Relaxed surfaces of Sr2SnSe4 (Ama2)

Miller indices refer to the conventional cell with roughly a = 10.4 Å, b = 10.8 Å, c = 7.5 Å. A slab's termination, or an adsorbate's site, needn't be the most stable one. Unless it was free, the lattice is the bulk crystal's, which may come from another functional.

A (110) slab (24 Se, 6 Sn and 12 Sr atoms), relaxed in r2SCAN+rVV10 with the first 14 atoms held:
42
Lattice="7.5477 0 0 0 14.9462 0 0 0 26.2079" pbc="T T F"
Se 7.165 9.658 11.436
Se 4.479 4.849 11.725
Se 3.898 12.371 11.677
Se 7.165 1.799 11.814
Sr 1.821 3.862 12.692
Sn 5.707 11.114 12.909
Sr 5.918 7.179 13.104
Sr 2.144 14.652 13.104
Sn 5.707 3.244 13.299
Sr 1.821 10.495 13.516
Se 7.165 12.558 14.394
Se 3.898 1.986 14.531
Se 4.479 9.509 14.483
Se 7.165 4.7 14.772
Se 1.071 8.602 7.735
Se 3.203 13.464 7.811
Se 7.268 1.105 7.925
Se 4.069 5.73 8.033
Sn 1.643 0.002 9.121
Sr 6.035 7.815 9.129
Sn 2.291 7.016 9.291
Sr 5.877 3.474 9.411
Sr 2.089 11.014 9.408
Sr 5.397 14.421 9.812
Se 0.391 5.752 10.547
Se 3.174 1.51 10.569
Se 0.522 13.281 10.754
Se 3.54 8.574 10.893
Se 3.54 5.784 15.315
Se 0.522 1.077 15.453
Se 3.174 12.847 15.639
Se 0.391 8.605 15.661
Sr 5.397 14.883 16.396
Sr 2.089 3.344 16.8
Sr 5.877 10.884 16.797
Sn 2.291 7.342 16.917
Sr 6.035 6.543 17.079
Sn 1.643 14.356 17.087
Se 4.069 8.628 18.175
Se 7.268 13.253 18.283
Se 3.203 0.894 18.397
Se 1.071 5.756 18.473

A (001) slab (24 Se, 6 Sn and 12 Sr atoms), relaxed in r2SCAN+rVV10 with the first 14 atoms held:
42
Lattice="10.464 0 0 0 10.6721 0 0 0 26.215" pbc="T T F"
Se 7.848 0.629 11.474
Se 2.616 10.043 11.474
Se 7.848 4.638 12.055
Se 2.616 6.034 12.055
Sr 2.616 2.08 13.171
Sr 7.848 8.592 13.171
Sn 7.848 2.39 13.283
Sn 2.616 8.282 13.283
Sr 0 5.336 13.494
Sr 5.232 5.336 13.494
Se 5.776 2.398 14.741
Se 9.92 2.398 14.741
Se 0.544 8.274 14.741
Se 4.688 8.274 14.741
Se 3.259 4.84 7.946
Se 8.491 5.832 7.946
Se 2.684 0.647 8.117
Se 7.916 10.025 8.117
Sn 2.816 2.801 9.346
Sn 8.048 7.871 9.346
Sr 6.002 4.902 9.405
Sr 0.77 5.77 9.405
Sr 0.02 0.137 9.851
Sr 5.252 10.535 9.851
Se 0.685 3.045 10.8
Se 5.917 7.627 10.8
Se 4.732 2.717 11.05
Se 9.964 7.955 11.05
Se 2.613 4.572 15.34
Se 7.845 6.1 15.34
Se 2.614 0.556 15.84
Se 7.846 10.116 15.84
Sr 7.845 3.455 16.882
Sr 2.613 7.217 16.882
Sr 5.231 0.008 17.024
Sr -0.001 10.664 17.024
Sn 2.611 2.775 17.204
Sn 7.843 7.897 17.204
Se 0.398 2.739 18.445
Se 5.63 7.933 18.445
Se 4.819 2.746 18.453
Se 10.051 7.927 18.453

A (010) slab (16 Se, 4 Sn and 8 Sr atoms), relaxed in r2SCAN+rVV10:
28
Lattice="7.5477 0 0 0 10.464 0 0 0 26.0721" pbc="T T F"
Se 0.949 2.523 8.257
Sr 1.941 5.347 8.261
Se 3.604 7.862 8.308
Sr 5.866 2.388 9.836
Sn 5.462 7.891 10.005
Se 6.955 9.939 10.022
Se 7.168 5.971 10.078
Se 3.638 4.467 10.537
Sn 2.041 2.476 10.567
Se 3.534 0.498 10.765
Sr 1.799 8.331 10.96
Se 0.197 2.617 12.337
Se 4.429 7.763 12.33
Sr 5.866 5.173 12.994
Sr 5.866 10.406 13.078
Se 4.429 2.531 13.743
Se 0.197 7.849 13.735
Sr 1.799 3.099 15.113
Se 3.534 5.73 15.307
Sn 2.041 7.708 15.505
Se 3.638 9.699 15.535
Se 7.168 0.739 15.994
Sn 5.462 2.659 16.067
Se 6.955 4.707 16.05
Sr 5.866 7.62 16.236
Sr 1.941 0.115 17.811
Se 3.604 2.63 17.764
Se 0.949 7.755 17.815

A (100) slab (16 Se, 4 Sn and 8 Sr atoms), relaxed in r2SCAN+rVV10:
28
Lattice="7.5477 0 0 0 10.6721 0 0 0 25.864" pbc="T T F"
Sr 2.114 10.553 8.12
Se 3.279 2.693 8.255
Se 0.095 8.241 8.348
Se 4.585 6.015 10.021
Se 0.038 4.652 10.229
Sn 5.873 8.186 10.166
Sn 1.831 2.917 10.325
Se 4.04 9.958 10.324
Se 0.514 0.713 10.39
Sr 5.468 2.247 10.425
Sr 1.886 7.117 10.703
Se 3.262 2.932 12.426
Se 7.13 8.241 12.404
Sr 5.788 5.381 12.871
Sr 2.014 10.627 12.993
Se 7.036 2.404 13.439
Se 3.357 7.767 13.46
Sr 5.66 8.891 15.161
Sr 1.694 3.089 15.439
Sn 5.605 2.419 15.539
Se 4.288 4.623 15.474
Se 0.266 6.05 15.54
Se 3.812 0.684 15.635
Sn 2.099 7.822 15.698
Se 0.812 9.993 15.843
Se 3.869 7.767 17.516
Se 7.053 2.643 17.609
Sr 5.888 5.455 17.744
